Relaxed structures from a DFT study of Co at the Σ7 (0001) twist grain boundary in hcp Ru

They can include metastable forms and reference structures, such as a clean host or a free molecule. Learned potentials proposed many of the starting structures, and made any amorphous part.

A slab (CoRu251, net moment 2.3 μB), relaxed in r2SCAN with the first 42 atoms held:
252
Lattice="12.3917 0 0 -6.1959 10.7316 0 0 0 36.44" pbc="T T F"
Ru -0.404 1.616 17.037
Ru 4.999 2.562 17.022
Ru 7.678 3.186 17.038
Ru 5.791 5.193 17.037
Ru -1.197 6.139 17.022
Ru 1.482 6.764 17.038
Ru -0.404 8.771 17.037
Ru 4.999 9.717 17.022
Ru -4.714 10.341 17.038
Ru 4.094 0.047 17.108
Ru 6.776 0.592 17.065
Ru 9.41 1.075 17.054
Ru 2.312 2.092 17.068
Ru 10.29 3.625 17.108
Ru 0.58 4.17 17.065
Ru 3.214 4.652 17.054
Ru 8.508 5.67 17.068
Ru 4.094 7.202 17.108
Ru 6.776 7.747 17.065
Ru -2.982 8.229 17.054
Ru 2.312 9.247 17.068
Ru 2.089 3.521 19.33
Ru 8.285 7.098 19.33
Ru 2.089 10.676 19.33
Ru 5.636 0.456 19.384
Ru 2.968 0.955 19.371
Ru 0.403 1.478 19.4
Ru 10.098 1.994 19.373
Ru 7.394 2.418 19.402
Ru 4.719 3.048 19.416
Ru -0.56 4.034 19.384
Ru 9.164 4.532 19.371
Ru 6.599 5.055 19.4
Ru 3.901 5.571 19.373
Ru 1.198 5.995 19.402
Ru -1.477 6.625 19.416
Ru 5.636 7.611 19.384
Ru 2.968 8.11 19.371
Ru 0.403 8.633 19.4
Ru -2.294 9.148 19.373
Ru -4.998 9.573 19.402
Ru 4.719 10.202 19.416
Ru 8.225 0.061 6.5
Ru 10.879 0.571 6.503
Ru 1.144 1.085 6.503
Ru 3.799 1.596 6.502
Ru 6.456 2.104 6.503
Ru 9.109 2.615 6.502
Ru -0.624 3.127 6.502
Ru 2.029 3.638 6.5
Ru 4.683 4.148 6.503
Ru 7.34 4.663 6.503
Ru -2.397 5.173 6.502
Ru 0.261 5.682 6.503
Ru 2.913 6.193 6.502
Ru 5.572 6.704 6.502
Ru -4.167 7.215 6.5
Ru -1.513 7.726 6.503
Ru 1.144 8.24 6.503
Ru 3.799 8.75 6.502
Ru 6.456 9.259 6.503
Ru -3.283 9.77 6.502
Ru -0.624 10.281 6.502
Ru 4.095 0.062 8.548
Ru 6.75 0.573 8.547
Ru 9.407 1.085 8.546
Ru -0.33 1.595 8.545
Ru 2.326 2.106 8.547
Ru 4.98 2.618 8.544
Ru 7.636 3.128 8.545
Ru -2.1 3.639 8.548
Ru 0.554 4.151 8.547
Ru 3.211 4.662 8.546
Ru 5.866 5.172 8.545
Ru 8.522 5.683 8.547
Ru -1.216 6.195 8.544
Ru 1.44 6.706 8.545
Ru 4.095 7.216 8.548
Ru 6.75 7.728 8.546
Ru -2.985 8.24 8.546
Ru -0.33 8.749 8.545
Ru 2.326 9.26 8.547
Ru 4.98 9.772 8.544
Ru -4.755 10.283 8.545
Ru 8.225 0.062 10.672
Ru 10.88 0.574 10.686
Ru 1.145 1.083 10.684
Ru 3.799 1.594 10.679
Ru 6.455 2.105 10.685
Ru 9.112 2.617 10.68
Ru -0.627 3.129 10.679
Ru 2.03 3.639 10.672
Ru 4.684 4.151 10.686
Ru 7.341 4.661 10.684
Ru -2.397 5.171 10.679
Ru 0.259 5.682 10.685
Ru 2.916 6.194 10.68
Ru 5.569 6.706 10.679
Ru -4.166 7.216 10.673
Ru -1.511 7.728 10.686
Ru 1.145 8.238 10.684
Ru 3.799 8.748 10.679
Ru 6.455 9.259 10.685
Ru -3.28 9.771 10.68
Ru -0.627 10.283 10.679
Ru 4.097 0.061 12.846
Ru 6.752 0.574 12.834
Ru 9.404 1.085 12.837
Ru -0.337 1.596 12.832
Ru 2.327 2.106 12.836
Ru 4.985 2.613 12.83
Ru 7.638 3.137 12.832
Ru -2.099 3.639 12.846
Ru 0.557 4.151 12.835
Ru 3.208 4.662 12.837
Ru 5.859 5.174 12.832
Ru 8.523 5.683 12.836
Ru -1.211 6.19 12.83
Ru 1.442 6.714 12.832
Ru 4.097 7.216 12.846
Ru 6.752 7.728 12.834
Ru -2.988 8.24 12.837
Ru -0.337 8.751 12.832
Ru 2.327 9.261 12.836
Ru 4.985 9.767 12.83
Ru -4.754 10.291 12.832
Ru 8.224 0.058 14.925
Ru 2.028 3.635 14.925
Ru 8.224 7.212 14.925
Ru 10.87 0.561 14.966
Ru 1.134 1.103 14.961
Ru 3.793 1.587 14.961
Ru 6.476 2.105 14.961
Ru 9.116 2.617 14.969
Ru -0.622 3.14 14.962
Ru 4.674 4.138 14.966
Ru 7.33 4.68 14.961
Ru -2.403 5.164 14.961
Ru 0.28 5.683 14.961
Ru 2.92 6.194 14.969
Ru 5.574 6.718 14.962
Ru -1.521 7.715 14.966
Ru 1.134 8.257 14.961
Ru 3.793 8.741 14.961
Ru 6.476 9.26 14.961
Ru -3.276 9.771 14.969
Ru -0.622 10.295 14.961
Ru 1.523 0.431 21.477
Ru 11.258 0.979 21.477
Ru 8.605 1.469 21.477
Ru 5.921 1.979 21.472
Ru 3.271 2.492 21.479
Ru 0.629 3.009 21.468
Ru 10.358 3.516 21.512
Ru 7.719 4.008 21.479
Ru 5.062 4.555 21.476
Ru 2.41 5.045 21.476
Ru -0.274 5.556 21.477
Ru -2.924 6.068 21.476
Ru 6.825 6.586 21.469
Ru 4.163 7.093 21.513
Ru 1.523 7.586 21.476
Ru -1.133 8.133 21.475
Ru -3.787 8.622 21.477
Ru 5.921 9.133 21.472
Ru 3.271 9.646 21.478
Ru 0.629 10.163 21.471
Ru -2.032 10.67 21.513
Ru 5.642 0.446 23.602
Ru 2.989 0.96 23.602
Ru 0.341 1.468 23.606
Ru 10.07 1.982 23.604
Ru 7.411 2.486 23.607
Ru 4.757 3.01 23.608
Ru 2.103 3.517 23.598
Ru -0.553 4.023 23.601
Ru 9.185 4.538 23.608
Ru 6.536 5.046 23.606
Ru 3.875 5.56 23.604
Ru 1.215 6.063 23.605
Ru -1.439 6.587 23.607
Ru -4.093 7.094 23.592
Ru 5.643 7.601 23.602
Ru 2.99 8.116 23.602
Ru 0.34 8.623 23.613
Ru -2.322 9.138 23.604
Ru -4.981 9.64 23.607
Ru 4.756 10.164 23.609
Ru 2.103 10.671 23.593
Ru 1.512 0.452 25.756
Ru 11.248 0.961 25.757
Ru 8.594 1.471 25.761
Ru 5.939 1.982 25.753
Ru 3.281 2.494 25.761
Ru 0.626 3.005 25.756
Ru -2.028 3.513 25.763
Ru 7.709 4.028 25.757
Ru 5.051 4.538 25.754
Ru 2.399 5.049 25.758
Ru -0.258 5.56 25.756
Ru -2.914 6.073 25.757
Ru 6.824 6.583 25.759
Ru 4.167 7.093 25.77
Ru 1.514 7.604 25.752
Ru -1.146 8.116 25.752
Ru -3.798 8.624 25.764
Ru 5.938 9.136 25.755
Ru 3.28 9.648 25.761
Ru 0.627 10.159 25.761
Ru -2.028 10.67 25.767
Ru 5.646 0.45 27.893
Ru 2.991 0.961 27.891
Ru 0.333 1.47 27.897
Ru 10.07 1.979 27.897
Ru 7.414 2.495 27.894
Ru 4.758 3.003 27.895
Ru 2.101 3.516 27.885
Ru -0.55 4.039 27.873
Ru 9.186 4.54 27.886
Ru 6.527 5.047 27.893
Ru 3.876 5.56 27.896
Ru 1.207 6.066 27.873
Ru -1.426 6.574 27.876
Ru -4.094 7.093 27.894
Ru 5.65 7.603 27.891
Ru 2.989 8.116 27.896
Ru 0.333 8.624 27.889
Ru -2.325 9.137 27.896
Ru -4.979 9.652 27.893
Ru 4.756 10.155 27.894
Ru 2.102 10.673 27.89
Ru 1.511 0.466 29.937
Ru 11.255 0.961 29.936
Ru 8.601 1.49 29.938
Ru 5.937 1.984 29.936
Ru 3.28 2.5 29.94
Ru 0.622 2.997 29.929
Ru 10.364 3.509 29.93
Ru 7.718 4.027 29.939
Ru 5.038 4.538 29.936
Ru 2.404 5.055 29.928
Co -0.259 5.56 29.903
Ru -2.917 6.078 29.929
Ru 6.838 6.578 29.938
Ru 4.167 7.099 29.939
Ru 1.522 7.602 29.928
Ru -1.149 8.124 29.928
Ru -3.802 8.626 29.937
Ru 5.936 9.136 29.938
Ru 3.272 9.636 29.938
Ru 0.622 10.152 29.94
Ru -2.019 10.658 29.939

A slab (CoRu251, net moment 2.6 μB), relaxed in r2SCAN with the first 42 atoms held:
252
Lattice="12.3917 0 0 -6.1959 10.7316 0 0 0 36.44" pbc="T T F"
Ru -0.404 1.616 17.037
Ru 4.999 2.562 17.022
Ru 7.678 3.186 17.038
Ru 5.791 5.193 17.037
Ru -1.197 6.139 17.022
Ru 1.482 6.764 17.038
Ru -0.404 8.771 17.037
Ru 4.999 9.717 17.022
Ru -4.714 10.341 17.038
Ru 4.094 0.047 17.108
Ru 6.776 0.592 17.065
Ru 9.41 1.075 17.054
Ru 2.312 2.092 17.068
Ru 10.29 3.625 17.108
Ru 0.58 4.17 17.065
Ru 3.214 4.652 17.054
Ru 8.508 5.67 17.068
Ru 4.094 7.202 17.108
Ru 6.776 7.747 17.065
Ru -2.982 8.229 17.054
Ru 2.312 9.247 17.068
Ru 2.089 3.521 19.33
Ru 8.285 7.098 19.33
Ru 2.089 10.676 19.33
Ru 5.636 0.456 19.384
Ru 2.968 0.955 19.371
Ru 0.403 1.478 19.4
Ru 10.098 1.994 19.373
Ru 7.394 2.418 19.402
Ru 4.719 3.048 19.416
Ru -0.56 4.034 19.384
Ru 9.164 4.532 19.371
Ru 6.599 5.055 19.4
Ru 3.901 5.571 19.373
Ru 1.198 5.995 19.402
Ru -1.477 6.625 19.416
Ru 5.636 7.611 19.384
Ru 2.968 8.11 19.371
Ru 0.403 8.633 19.4
Ru -2.294 9.148 19.373
Ru -4.998 9.573 19.402
Ru 4.719 10.202 19.416
Ru 8.225 0.061 6.5
Ru 10.879 0.571 6.503
Ru 1.144 1.085 6.503
Ru 3.799 1.596 6.502
Ru 6.457 2.104 6.503
Ru 9.109 2.615 6.502
Ru -0.624 3.126 6.502
Ru 2.029 3.638 6.5
Ru 4.683 4.148 6.503
Ru 7.34 4.662 6.503
Ru -2.396 5.173 6.502
Ru 0.261 5.681 6.503
Ru 2.913 6.192 6.502
Ru 5.572 6.703 6.502
Ru -4.167 7.215 6.5
Ru -1.512 7.725 6.503
Ru 1.144 8.239 6.503
Ru 3.8 8.75 6.502
Ru 6.457 9.258 6.503
Ru -3.283 9.769 6.502
Ru -0.624 10.281 6.502
Ru 4.096 0.061 8.548
Ru 6.75 0.573 8.546
Ru 9.407 1.085 8.546
Ru -0.33 1.595 8.545
Ru 2.326 2.105 8.547
Ru 4.981 2.617 8.544
Ru 7.637 3.128 8.545
Ru -2.1 3.639 8.548
Ru 0.554 4.15 8.547
Ru 3.211 4.662 8.546
Ru 5.866 5.172 8.545
Ru 8.522 5.683 8.547
Ru -1.215 6.194 8.544
Ru 1.441 6.705 8.545
Ru 4.096 7.216 8.548
Ru 6.75 7.727 8.547
Ru -2.985 8.239 8.546
Ru -0.33 8.749 8.545
Ru 2.326 9.26 8.547
Ru 4.981 9.771 8.544
Ru -4.755 10.282 8.545
Ru 8.226 0.062 10.672
Ru 10.881 0.574 10.686
Ru 1.145 1.083 10.684
Ru 3.799 1.594 10.679
Ru 6.455 2.105 10.685
Ru 9.112 2.616 10.68
Ru -0.626 3.129 10.679
Ru 2.03 3.639 10.673
Ru 4.685 4.151 10.686
Ru 7.341 4.66 10.684
Ru -2.397 5.171 10.679
Ru 0.259 5.682 10.685
Ru 2.916 6.194 10.68
Ru 5.569 6.706 10.679
Ru -4.166 7.216 10.672
Ru -1.511 7.728 10.686
Ru 1.146 8.238 10.684
Ru 3.799 8.748 10.679
Ru 6.455 9.259 10.685
Ru -3.28 9.771 10.68
Ru -0.626 10.283 10.679
Ru 4.097 0.061 12.846
Ru 6.753 0.574 12.834
Ru 9.404 1.085 12.837
Ru -0.337 1.596 12.832
Ru 2.327 2.106 12.836
Ru 4.985 2.613 12.83
Ru 7.638 3.136 12.832
Ru -2.099 3.638 12.846
Ru 0.557 4.151 12.834
Ru 3.208 4.662 12.837
Ru 5.859 5.173 12.832
Ru 8.523 5.683 12.836
Ru -1.211 6.19 12.83
Ru 1.442 6.714 12.832
Ru 4.097 7.215 12.846
Ru 6.753 7.728 12.834
Ru -2.988 8.239 12.837
Ru -0.337 8.751 12.832
Ru 2.327 9.26 12.836
Ru 4.985 9.767 12.83
Ru -4.753 10.291 12.832
Ru 8.224 0.058 14.925
Ru 2.029 3.635 14.925
Ru 8.224 7.212 14.926
Ru 10.87 0.561 14.966
Ru 1.135 1.103 14.961
Ru 3.792 1.587 14.961
Ru 6.476 2.105 14.961
Ru 9.116 2.617 14.969
Ru -0.622 3.14 14.962
Ru 4.674 4.138 14.966
Ru 7.33 4.68 14.961
Ru -2.403 5.164 14.961
Ru 0.28 5.682 14.961
Ru 2.92 6.194 14.969
Ru 5.574 6.717 14.962
Ru -1.521 7.715 14.966
Ru 1.135 8.257 14.961
Ru 3.793 8.741 14.961
Ru 6.476 9.26 14.961
Ru -3.276 9.771 14.969
Ru -0.622 10.295 14.961
Ru 1.522 0.431 21.483
Ru 11.259 0.979 21.476
Ru 8.605 1.468 21.477
Ru 5.921 1.98 21.471
Ru 3.271 2.492 21.477
Ru 0.63 3.009 21.469
Ru 10.359 3.517 21.512
Ru 7.719 4.008 21.477
Ru 5.062 4.555 21.482
Ru 2.409 5.044 21.477
Ru -0.275 5.557 21.477
Ru -2.924 6.069 21.477
Ru 6.825 6.586 21.469
Ru 4.163 7.093 21.512
Ru 1.523 7.585 21.477
Ru -1.134 8.133 21.477
Ru -3.787 8.623 21.476
Ru 5.921 9.134 21.472
Ru 3.271 9.647 21.478
Ru 0.63 10.163 21.47
Ru -2.033 10.671 21.512
Ru 5.643 0.446 23.601
Ru 2.99 0.963 23.603
Ru 0.338 1.471 23.607
Ru 10.069 1.983 23.604
Ru 7.41 2.487 23.605
Ru 4.755 3.007 23.609
Ru 2.103 3.516 23.598
Ru -0.553 4.021 23.602
Ru 9.185 4.538 23.601
Ru 6.537 5.045 23.608
Ru 3.871 5.561 23.605
Ru 1.218 6.064 23.608
Ru -1.44 6.588 23.609
Ru -4.094 7.094 23.592
Ru 5.642 7.6 23.6
Ru 2.988 8.117 23.602
Ru 0.34 8.622 23.605
Ru -2.323 9.138 23.603
Ru -4.981 9.64 23.608
Ru 4.757 10.164 23.607
Ru 2.102 10.671 23.592
Ru 1.511 0.45 25.754
Ru 11.246 0.963 25.753
Ru 8.59 1.473 25.762
Ru 5.937 1.98 25.751
Ru 3.268 2.505 25.755
Ru 0.643 3.011 25.754
Ru -2.028 3.513 25.765
Ru 7.711 4.028 25.755
Ru 5.053 4.538 25.753
Ru 2.394 5.031 25.756
Ru -0.258 5.561 25.751
Ru -2.915 6.071 25.758
Ru 6.823 6.583 25.757
Ru 4.164 7.095 25.765
Ru 1.515 7.606 25.754
Ru -1.146 8.118 25.754
Ru -3.798 8.625 25.759
Ru 5.937 9.134 25.753
Ru 3.284 9.65 25.761
Ru 0.627 10.157 25.76
Ru -2.026 10.673 25.765
Ru 5.646 0.45 27.892
Ru 2.981 0.971 27.883
Ru 0.34 1.48 27.885
Ru 10.069 1.981 27.891
Ru 7.402 2.496 27.893
Ru 4.748 3.007 27.886
Co 2.103 3.516 27.869
Ru -0.539 4.028 27.884
Ru 9.197 4.535 27.89
Ru 6.531 5.049 27.89
Ru 3.869 5.549 27.883
Ru 1.221 6.061 27.886
Ru -1.438 6.584 27.89
Ru -4.093 7.093 27.886
Ru 5.635 7.594 27.89
Ru 2.987 8.117 27.891
Ru 0.336 8.615 27.893
Ru -2.326 9.149 27.89
Ru -4.979 9.647 27.89
Ru 4.767 10.168 27.893
Ru 2.103 10.671 27.889
Ru 1.512 0.442 29.922
Ru 11.255 0.97 29.934
Ru 8.583 1.475 29.935
Ru 5.928 1.985 29.933
Ru 3.267 2.507 29.913
Ru 0.645 3.013 29.914
Ru -2.018 3.513 29.936
Ru 7.718 4.032 29.933
Ru 5.061 4.542 29.922
Ru 2.395 5.031 29.913
Ru -0.265 5.567 29.921
Ru -2.912 6.074 29.935
Ru 6.824 6.582 29.935
Ru 4.159 7.086 29.936
Ru 1.516 7.596 29.934
Ru -1.151 8.122 29.933
Ru -3.8 8.628 29.935
Ru 5.937 9.128 29.933
Ru 3.289 9.658 29.935
Ru 0.631 10.151 29.935
Ru -2.031 10.682 29.935
